Relaxed structures from a DFT study of AsH3 adsorbed on amorphous InGaZnO4 with 6.9 OH per nm²

They can include metastable forms and reference structures, such as a clean host or a free molecule. Learned potentials proposed many of the starting structures, and made any amorphous part.

A slab (AsGa12H17In12O55Zn12), relaxed in r2SCAN+rVV10 with the first 49 atoms held:
109
Lattice="10.829 0 0 0.3179 10.7511 0 0 0 29" pbc="T T F"
H 6.159 1.301 5.038
H 9.985 6.903 5
O 6.706 1.677 5.732
H 1.831 8.44 5.737
O 10.09 6.826 5.95
H 6.772 5.285 6.134
O 8.868 9.608 6.05
O 2.513 8.651 6.381
H 3.297 10.146 6.561
Zn 3.717 7.121 6.902
Zn 6.086 3.032 7.03
O 6.423 4.947 6.963
O 2.601 5.678 7.016
In 7.698 0.346 7.124
Zn 0.766 6.134 7.088
Ga 9.493 8.29 7.071
O 3.888 10.652 7.162
O 5.386 7.717 7.442
O 4.489 2.702 8.114
O 0.259 7.92 8.051
O 1.716 3.176 8.243
Zn 1.709 9.127 8.236
Ga 4.83 9.322 8.173
O 7.258 2.042 8.269
In 2.622 1.39 8.402
H 9.552 5.044 8.396
O 10.501 5.272 8.447
O 8.415 7.617 8.45
O 6.345 10.305 8.376
In 3.377 4.463 8.578
In 6.727 6.307 8.645
O 9.246 10.389 8.787
O 0.994 0.127 8.881
O 3.435 8.629 9.243
In 5.629 1.426 9.6
O 8.09 4.944 9.619
O 4.987 5.459 9.582
Ga 10.218 0.599 9.681
O 9.913 2.411 9.734
Zn 8.079 2.971 9.749
In 10.23 7.105 9.838
In 7.68 9.351 9.783
In 0.573 3.853 9.89
O 3.678 0.929 10.12
O 2.184 5.177 10.183
Zn 4.381 7.154 10.381
O 6.287 7.765 10.385
O 6.467 2.804 10.964
Zn 2.419 8.977 10.968
O 0.567 8.499 10.885
O 6.59 0.079 10.973
O 1.538 2.356 11.108
O 10.393 5.527 11.209
Zn 5.681 4.58 11.291
O 8.77 8.32 11.448
O 9.963 0.34 11.522
Ga 8.676 4.957 11.456
Ga 2.896 1.192 11.862
O 3.306 7.322 11.905
Ga 7.119 7.545 12.077
Ga 10.284 9.335 12.087
O 8.892 3.279 12.232
O 7.18 5.72 12.212
In 2.309 5.435 12.272
O 3.052 10.106 12.323
In 10.75 2.181 12.431
In 6.558 1.279 12.589
O 4.26 4.612 12.652
O 4.453 1.644 12.877
Zn 4.114 8.619 13.143
O 6.019 8.49 13.188
O 1.635 1.338 13.441
O 0.983 4.079 13.514
Ga 4.722 3.239 13.749
O 1.332 6.615 13.817
O 10.819 9.623 13.831
O 6.594 2.954 13.989
O 7.441 0.064 14.072
Ga 8.416 3.354 14.072
Zn 1.91 10.297 14.178
H 1.873 7.292 14.275
O 9.793 2.117 14.45
O 9.142 4.987 14.456
O 8.374 7.962 14.52
Ga 7.018 9.21 14.57
Zn 9.25 0.315 14.724
Ga 0.219 5.374 14.723
O 2.935 8.695 14.734
In 1.478 2.563 15.078
O 3.611 3.192 15.265
Zn 10.289 8.433 15.259
Ga 8.497 6.389 15.484
H 3.429 8.787 15.557
H 3.637 4.002 15.789
O 1.434 0.681 16.01
O 10.313 6.679 15.95
O 5.986 9.141 16.066
O 0.969 4.297 16.166
O 9.992 10.069 16.363
H 0.656 0.424 16.524
H 5.893 9.992 16.502
O 7.126 5.994 16.568
H 6.608 6.791 16.74
As 7.554 2.948 16.945
H 0.506 4.37 17.005
H 9.335 10.001 17.06
H 6.089 3.206 17.171
H 7.449 1.464 17.257
H 7.962 3.307 18.359

A slab (AsGa12H17In12O55Zn12), relaxed in r2SCAN+rVV10 with the first 49 atoms held:
109
Lattice="10.829 0 0 0.3179 10.7511 0 0 0 29" pbc="T T F"
H 6.159 1.301 5.038
H 9.985 6.903 5
O 6.706 1.677 5.732
H 1.831 8.44 5.737
O 10.09 6.826 5.95
H 6.772 5.285 6.134
O 8.868 9.608 6.05
O 2.513 8.651 6.381
H 3.297 10.146 6.561
Zn 3.717 7.121 6.902
Zn 6.086 3.032 7.03
O 6.423 4.947 6.963
O 2.601 5.678 7.016
In 7.698 0.346 7.124
Zn 0.766 6.134 7.088
Ga 9.493 8.29 7.071
O 3.888 10.652 7.162
O 5.386 7.717 7.442
O 4.489 2.702 8.114
O 0.259 7.92 8.051
O 1.716 3.176 8.243
Zn 1.709 9.127 8.236
Ga 4.83 9.322 8.173
O 7.258 2.042 8.269
In 2.622 1.39 8.402
H 9.552 5.044 8.396
O 10.501 5.272 8.447
O 8.415 7.617 8.45
O 6.345 10.305 8.376
In 3.377 4.463 8.578
In 6.727 6.307 8.645
O 9.246 10.389 8.787
O 0.994 0.127 8.881
O 3.435 8.629 9.243
In 5.629 1.426 9.6
O 8.09 4.944 9.619
O 4.987 5.459 9.582
Ga 10.218 0.599 9.681
O 9.913 2.411 9.734
Zn 8.079 2.971 9.749
In 10.23 7.105 9.838
In 7.68 9.351 9.783
In 0.573 3.853 9.89
O 3.678 0.929 10.12
O 2.184 5.177 10.183
Zn 4.381 7.154 10.381
O 6.287 7.765 10.385
O 6.467 2.804 10.964
Zn 2.419 8.977 10.968
O 0.566 8.505 10.879
O 6.583 0.075 10.97
O 1.539 2.362 11.115
O 10.399 5.539 11.213
Zn 5.675 4.575 11.291
Ga 8.678 4.979 11.434
O 8.768 8.32 11.437
O 9.962 0.345 11.521
Ga 2.894 1.193 11.861
O 3.299 7.317 11.905
Ga 7.122 7.543 12.086
Ga 10.276 9.338 12.075
O 8.909 3.303 12.198
O 7.184 5.716 12.215
In 2.308 5.425 12.28
O 3.052 10.106 12.322
In 10.753 2.182 12.445
In 6.534 1.258 12.596
O 4.26 4.601 12.653
O 4.447 1.646 12.88
Zn 4.105 8.613 13.145
O 6.006 8.479 13.197
O 1.632 1.336 13.444
O 0.964 4.06 13.53
Ga 4.724 3.238 13.765
O 1.336 6.574 13.844
O 10.816 9.616 13.816
O 7.437 0.03 14.048
O 6.595 2.933 14.012
Ga 8.395 3.345 14.001
Zn 1.891 10.292 14.164
H 1.863 7.27 14.29
O 9.732 2.101 14.433
O 8.386 7.902 14.434
O 9.106 4.914 14.577
Ga 7.05 9.171 14.56
Zn 9.235 0.3 14.726
O 2.921 8.698 14.734
Ga 0.202 5.335 14.756
In 1.526 2.553 15.09
Zn 10.29 8.405 15.216
O 3.617 3.188 15.271
Ga 8.484 6.386 15.51
H 3.378 8.82 15.573
H 3.659 4.023 15.774
O 10.312 6.671 15.942
O 1.429 0.659 15.999
O 6.141 9.096 16.135
O 0.908 4.233 16.202
O 9.962 10.023 16.339
H 0.658 0.412 16.528
O 7.113 6.17 16.633
H 6.036 9.955 16.554
H 6.699 7.034 16.767
As 3.673 6.142 16.942
H 4.491 7.409 16.888
H 0.372 4.232 17
H 9.305 9.942 17.035
H 2.362 6.855 17.192
H 3.942 5.92 18.414

A slab (AsGa12H17In12O55Zn12), relaxed in r2SCAN+rVV10 with the first 49 atoms held:
109
Lattice="10.829 0 0 0.3179 10.7511 0 0 0 29" pbc="T T F"
H 6.159 1.301 5.038
H 9.985 6.903 5
O 6.706 1.677 5.732
H 1.831 8.44 5.737
O 10.09 6.826 5.95
H 6.772 5.285 6.134
O 8.868 9.608 6.05
O 2.513 8.651 6.381
H 3.297 10.146 6.561
Zn 3.717 7.121 6.902
Zn 6.086 3.032 7.03
O 6.423 4.947 6.963
O 2.601 5.678 7.016
In 7.698 0.346 7.124
Zn 0.766 6.134 7.088
Ga 9.493 8.29 7.071
O 3.888 10.652 7.162
O 5.386 7.717 7.442
O 4.489 2.702 8.114
O 0.259 7.92 8.051
O 1.716 3.176 8.243
Zn 1.709 9.127 8.236
Ga 4.83 9.322 8.173
O 7.258 2.042 8.269
In 2.622 1.39 8.402
H 9.552 5.044 8.396
O 10.501 5.272 8.447
O 8.415 7.617 8.45
O 6.345 10.305 8.376
In 3.377 4.463 8.578
In 6.727 6.307 8.645
O 9.246 10.389 8.787
O 0.994 0.127 8.881
O 3.435 8.629 9.243
In 5.629 1.426 9.6
O 8.09 4.944 9.619
O 4.987 5.459 9.582
Ga 10.218 0.599 9.681
O 9.913 2.411 9.734
Zn 8.079 2.971 9.749
In 10.23 7.105 9.838
In 7.68 9.351 9.783
In 0.573 3.853 9.89
O 3.678 0.929 10.12
O 2.184 5.177 10.183
Zn 4.381 7.154 10.381
O 6.287 7.765 10.385
O 6.467 2.804 10.964
Zn 2.419 8.977 10.968
O 0.566 8.505 10.878
O 6.582 0.075 10.97
O 1.54 2.362 11.115
O 10.399 5.538 11.213
Zn 5.674 4.576 11.293
Ga 8.677 4.979 11.434
O 8.767 8.321 11.435
O 9.962 0.346 11.521
Ga 2.895 1.193 11.86
O 3.3 7.317 11.906
Ga 7.122 7.544 12.09
Ga 10.274 9.339 12.073
O 8.908 3.304 12.2
O 7.182 5.716 12.214
In 2.308 5.424 12.279
O 3.052 10.106 12.323
In 10.753 2.183 12.444
In 6.535 1.259 12.594
O 4.26 4.599 12.655
O 4.448 1.644 12.878
Zn 4.104 8.613 13.146
O 6.005 8.481 13.204
O 1.633 1.337 13.444
O 0.96 4.057 13.529
Ga 4.723 3.234 13.766
O 1.336 6.57 13.839
O 10.814 9.618 13.813
O 7.443 0.03 14.04
O 6.594 2.931 14.014
Ga 8.394 3.343 14.003
Zn 1.886 10.294 14.16
H 1.858 7.275 14.278
O 9.734 2.101 14.434
O 8.39 7.891 14.411
O 9.104 4.91 14.584
Ga 7.065 9.169 14.557
Zn 9.236 0.302 14.728
O 2.903 8.692 14.725
Ga 0.203 5.335 14.754
In 1.52 2.551 15.092
Zn 10.292 8.404 15.209
O 3.615 3.173 15.271
Ga 8.487 6.388 15.509
H 3.329 8.788 15.583
H 3.669 4 15.788
O 10.316 6.673 15.938
O 1.418 0.656 15.997
O 0.915 4.238 16.199
O 6.221 9.092 16.167
O 9.946 10.014 16.337
H 0.651 0.412 16.533
O 7.126 6.195 16.647
H 6.053 9.957 16.552
H 4.563 7.399 16.679
H 6.741 7.07 16.796
As 3.796 6.122 16.92
H 0.393 4.248 17.006
H 9.272 9.925 17.016
H 2.498 6.822 17.262
H 4.238 6.02 18.362

A slab (AsGa12H17In12O55Zn12), relaxed in r2SCAN+rVV10 with the first 49 atoms held:
109
Lattice="10.829 0 0 0.3179 10.7511 0 0 0 29" pbc="T T F"
H 6.159 1.301 5.038
H 9.985 6.903 5
O 6.706 1.677 5.732
H 1.831 8.44 5.737
O 10.09 6.826 5.95
H 6.772 5.285 6.134
O 8.868 9.608 6.05
O 2.513 8.651 6.381
H 3.297 10.146 6.561
Zn 3.717 7.121 6.902
Zn 6.086 3.032 7.03
O 6.423 4.947 6.963
O 2.601 5.678 7.016
In 7.698 0.346 7.124
Zn 0.766 6.134 7.088
Ga 9.493 8.29 7.071
O 3.888 10.652 7.162
O 5.386 7.717 7.442
O 4.489 2.702 8.114
O 0.259 7.92 8.051
O 1.716 3.176 8.243
Zn 1.709 9.127 8.236
Ga 4.83 9.322 8.173
O 7.258 2.042 8.269
In 2.622 1.39 8.402
H 9.552 5.044 8.396
O 10.501 5.272 8.447
O 8.415 7.617 8.45
O 6.345 10.305 8.376
In 3.377 4.463 8.578
In 6.727 6.307 8.645
O 9.246 10.389 8.787
O 0.994 0.127 8.881
O 3.435 8.629 9.243
In 5.629 1.426 9.6
O 8.09 4.944 9.619
O 4.987 5.459 9.582
Ga 10.218 0.599 9.681
O 9.913 2.411 9.734
Zn 8.079 2.971 9.749
In 10.23 7.105 9.838
In 7.68 9.351 9.783
In 0.573 3.853 9.89
O 3.678 0.929 10.12
O 2.184 5.177 10.183
Zn 4.381 7.154 10.381
O 6.287 7.765 10.385
O 6.467 2.804 10.964
Zn 2.419 8.977 10.968
O 0.566 8.505 10.879
O 6.582 0.075 10.97
O 1.54 2.362 11.115
O 10.399 5.539 11.213
Zn 5.675 4.576 11.292
Ga 8.678 4.979 11.434
O 8.768 8.321 11.435
O 9.962 0.346 11.521
Ga 2.895 1.193 11.86
O 3.3 7.317 11.906
Ga 7.122 7.544 12.089
Ga 10.274 9.339 12.073
O 8.908 3.303 12.199
O 7.183 5.716 12.215
In 2.309 5.424 12.279
O 3.053 10.106 12.323
In 10.754 2.183 12.445
In 6.536 1.259 12.595
O 4.26 4.6 12.655
O 4.448 1.644 12.879
Zn 4.104 8.613 13.146
O 6.005 8.48 13.203
O 1.633 1.337 13.444
O 0.962 4.058 13.529
Ga 4.724 3.235 13.766
O 1.34 6.569 13.843
O 10.815 9.617 13.813
O 7.442 0.029 14.041
O 6.595 2.931 14.014
Ga 8.395 3.343 14.003
Zn 1.887 10.293 14.161
H 1.863 7.271 14.284
O 9.734 2.101 14.434
O 8.39 7.892 14.415
O 9.106 4.91 14.584
Ga 7.063 9.168 14.558
Zn 9.237 0.301 14.727
O 2.907 8.693 14.727
Ga 0.204 5.334 14.756
In 1.524 2.551 15.091
Zn 10.294 8.403 15.21
O 3.617 3.176 15.271
Ga 8.488 6.387 15.509
H 3.34 8.793 15.581
H 3.668 4.005 15.786
O 10.316 6.672 15.939
O 1.422 0.656 15.998
O 0.915 4.236 16.2
O 6.206 9.092 16.161
O 9.95 10.015 16.337
H 0.654 0.412 16.532
H 6.045 9.956 16.55
O 7.127 6.19 16.648
H 4.549 7.402 16.726
H 6.738 7.064 16.794
As 3.772 6.123 16.928
H 0.389 4.242 17.005
H 9.28 9.927 17.02
H 2.47 6.824 17.256
H 4.182 5.995 18.377
